Relaxed crystal structures

BaGd6Sc7O13F (R3), relaxed in r2SCAN:
{"group": "R3", "cell": {"a": 9.755, "c": 18.439}, "sites": [["Ba", "3a", 0, 0, 0.0049], ["Gd", "9b", 0.135, 0.4219, -0.003], ["Gd", "9b", 0.86, 0.569, 0.0039], ["Sc", "3a", 0, 0, 0.5092], ["Sc", "9b", 0.1381, 0.4201, 0.5015], ["Sc", "9b", 0.864, 0.5821, 0.503], ["F", "3a", 0, 0, 0.393], ["O", "3a", 0, 0, 0.6142], ["O", "9b", 0.1406, 0.4279, 0.3925], ["O", "9b", 0.8794, 0.6034, 0.3957], ["O", "9b", 0.125, 0.4019, 0.6093], ["O", "9b", 0.8529, 0.5668, 0.6126]]}

BaGd7Sc8HO15 (Cm), relaxed in r2SCAN:
{"group": "Cm", "cell": {"a": 12.677, "b": 14.74, "c": 7.439, "beta": 124.55}, "sites": [["Ba", "2a", 0, 0, 0.0082], ["Gd", "4b", -0.0032, 0.2502, -0.0058], ["Gd", "2a", 0.4995, 0, -0.0035], ["Gd", "4b", 0.2562, 0.1253, 0.0094], ["Gd", "4b", 0.7405, 0.1314, -0.0105], ["Sc", "2a", 0.0055, 0, 0.516], ["Sc", "4b", -0.0006, 0.2461, 0.4963], ["Sc", "2a", 0.5034, 0, 0.5022], ["Sc", "4b", 0.2521, 0.1287, 0.5013], ["Sc", "4b", 0.7452, 0.1273, 0.4952], ["H", "2a", 0.8667, 0, 0.1789], ["O", "4b", 0.1527, 0.1398, 0.1798], ["O", "4b", 0.8894, 0.2499, 0.1698], ["O", "2a", 0.3952, 0, 0.1754], ["O", "4b", 0.6362, 0.1258, 0.165], ["O", "2a", 0.1251, 0, 0.8251], ["O", "4b", 0.8441, 0.137, 0.8185], ["O", "4b", 0.1095, 0.2479, 0.8249], ["O", "2a", 0.6146, 0, 0.8324], ["O", "4b", 0.3602, 0.1242, 0.8304]]}

BaGd7Sc7HfO16 (Cm), relaxed in r2SCAN:
{"group": "Cm", "cell": {"a": 12.672, "b": 14.644, "c": 6.513, "beta": 108.88}, "sites": [["Ba", "2a", -0.0008, 0, -0.0059], ["Gd", "4b", 0.0013, 0.2523, 0.0044], ["Gd", "2a", 0.5027, 0, 0.0087], ["Gd", "4b", 0.2524, 0.1283, -0.0003], ["Gd", "4b", 0.7478, 0.1258, -0.0043], ["Hf", "2a", 0.2575, 0, 0.5024], ["Sc", "4b", 0.2519, 0.2478, 0.5002], ["Sc", "2a", 0.7444, 0, 0.4973], ["Sc", "4b", 0.4966, 0.122, 0.5025], ["Sc", "4b", 0.0028, 0.1323, 0.4993], ["O", "2a", 0.2172, 0, 0.1809], ["O", "4b", 0.1974, 0.2508, 0.1746], ["O", "2a", 0.695, 0, 0.1719], ["O", "4b", 0.4456, 0.1238, 0.175], ["O", "4b", 0.9365, 0.1395, 0.1787], ["O", "2a", 0.3072, 0, 0.8285], ["O", "4b", 0.3057, 0.2486, 0.8259], ["O", "2a", 0.7829, 0, 0.8168], ["O", "4b", 0.5528, 0.1233, 0.8301], ["O", "4b", 0.0648, 0.1415, 0.8204]]}

BaGd7Sc8O15F (Cm), relaxed in r2SCAN:
{"group": "Cm", "cell": {"a": 12.701, "b": 14.747, "c": 7.452, "beta": 124.53}, "sites": [["Ba", "2a", -0.0007, 0, 0.0011], ["Gd", "4b", -0.0009, 0.25, 0.0048], ["Gd", "2a", 0.4987, 0, -0.0039], ["Gd", "4b", 0.2561, 0.1253, 0.0106], ["Gd", "4b", 0.734, 0.1325, -0.0248], ["Sc", "2a", 0.0066, 0, 0.517], ["Sc", "4b", -0.0043, 0.2444, 0.4965], ["Sc", "2a", 0.5009, 0, 0.5002], ["Sc", "4b", 0.2526, 0.1287, 0.5037], ["Sc", "4b", 0.7461, 0.1278, 0.4955], ["F", "2a", 0.8674, 0, 0.1764], ["O", "4b", 0.1532, 0.1384, 0.1823], ["O", "4b", 0.8861, 0.2474, 0.1699], ["O", "2a", 0.3946, 0, 0.1743], ["O", "4b", 0.6378, 0.1247, 0.1654], ["O", "2a", 0.1273, 0, 0.8269], ["O", "4b", 0.8449, 0.1385, 0.8184], ["O", "4b", 0.106, 0.2464, 0.8248], ["O", "2a", 0.61, 0, 0.828], ["O", "4b", 0.3611, 0.1256, 0.8334]]}

BaGd7Sc8HO15 (Cm), relaxed in r2SCAN:
{"group": "Cm", "cell": {"a": 12.671, "b": 7.379, "c": 12.427, "beta": 99.79}, "sites": [["Ba", "2a", -0.0042, 0, 0.0039], ["Gd", "2a", 0.5005, 0, 0.001], ["Gd", "4b", 0.2456, 0.241, -0.0063], ["Gd", "2a", 0.2499, 0, 0.5009], ["Gd", "2a", 0.7491, 0, 0.5007], ["Gd", "4b", 0.5006, 0.2476, 0.5018], ["Sc", "2a", 0.8735, 0, 0.2607], ["Sc", "2a", 0.3749, 0, 0.2502], ["Sc", "4b", 0.1283, 0.2561, 0.2524], ["Sc", "2a", 0.1246, 0, 0.745], ["Sc", "2a", 0.6253, 0, 0.7489], ["Sc", "4b", 0.8727, 0.2556, 0.747], ["H", "2a", 0.8231, 0, 0.0919], ["O", "2a", 0.3451, 0, 0.0873], ["O", "4b", 0.1082, 0.274, 0.0909], ["O", "2a", 0.9037, 0, 0.4165], ["O", "2a", 0.4031, 0, 0.4153], ["O", "4b", 0.1521, 0.2496, 0.4168], ["O", "2a", 0.0953, 0, 0.5822], ["O", "2a", 0.5975, 0, 0.5842], ["O", "4b", 0.847, 0.2488, 0.5826], ["O", "2a", 0.1623, 0, 0.9088], ["O", "2a", 0.6563, 0, 0.9126], ["O", "4b", 0.8926, 0.2751, 0.9091]]}

SrGd7Sc8HO15 (Cm), relaxed in r2SCAN:
{"group": "Cm", "cell": {"a": 12.61, "b": 14.614, "c": 7.416, "beta": 124.5}, "sites": [["Sr", "2a", 0.0017, 0, 0.0021], ["Gd", "4b", -0.0033, 0.2488, -0.0068], ["Gd", "2a", 0.4993, 0, -0.0036], ["Gd", "4b", 0.2545, 0.1249, 0.0087], ["Gd", "4b", 0.7439, 0.1299, -0.0074], ["Sc", "2a", 0.0056, 0, 0.5143], ["Sc", "4b", 0.0002, 0.247, 0.4971], ["Sc", "2a", 0.5032, 0, 0.5026], ["Sc", "4b", 0.2491, 0.1264, 0.4991], ["Sc", "4b", 0.7472, 0.1253, 0.4968], ["H", "2a", 0.8783, 0, 0.1718], ["O", "4b", 0.1472, 0.1337, 0.1754], ["O", "4b", 0.8901, 0.2499, 0.1698], ["O", "2a", 0.3943, 0, 0.1751], ["O", "4b", 0.6369, 0.1262, 0.1664], ["O", "2a", 0.1192, 0, 0.8257], ["O", "4b", 0.8497, 0.13, 0.8234], ["O", "4b", 0.1103, 0.2485, 0.8262], ["O", "2a", 0.6152, 0, 0.8335], ["O", "4b", 0.359, 0.1245, 0.8289]]}

SrGd7Sc8HO15 (Cm), relaxed in HSE06:
{"group": "Cm", "cell": {"a": 12.651, "b": 14.672, "c": 7.397, "beta": 124.74}, "sites": [["Sr", "2a", 0.002, 0, 0.0019], ["Gd", "4b", -0.0027, 0.2487, -0.0052], ["Gd", "2a", 0.4999, 0, -0.0027], ["Gd", "4b", 0.2542, 0.1248, 0.0076], ["Gd", "4b", 0.7434, 0.1302, -0.009], ["Sc", "2a", 0.0055, 0, 0.5146], ["Sc", "4b", -0.0003, 0.2467, 0.4968], ["Sc", "2a", 0.5033, 0, 0.5023], ["Sc", "4b", 0.2496, 0.1263, 0.4993], ["Sc", "4b", 0.7478, 0.1252, 0.497], ["H", "2a", 0.8785, 0, 0.1715], ["O", "4b", 0.1478, 0.1335, 0.1756], ["O", "4b", 0.8896, 0.2501, 0.1695], ["O", "2a", 0.394, 0, 0.1748], ["O", "4b", 0.6375, 0.1262, 0.1667], ["O", "2a", 0.1192, 0, 0.8256], ["O", "4b", 0.8502, 0.1301, 0.8237], ["O", "4b", 0.11, 0.2485, 0.826], ["O", "2a", 0.6152, 0, 0.8331], ["O", "4b", 0.3596, 0.1245, 0.8292]]}

Gd6AcSc7O14 (R-3), relaxed in r2SCAN:
{"group": "R-3", "cell": {"a": 9.729, "c": 18.326}, "sites": [["Gd", "18f", 0.0442, 0.2337, 0.1656], ["Sc", "3a", 0, 0, 0], ["Sc", "18f", 0.0473, 0.2437, 0.6671], ["Ac", "3b", 0, 0, 0.5], ["O", "6c", 0, 0, 0.1096], ["O", "18f", 0.0471, 0.2359, 0.7764], ["O", "18f", 0.0491, 0.2547, 0.5578]]}
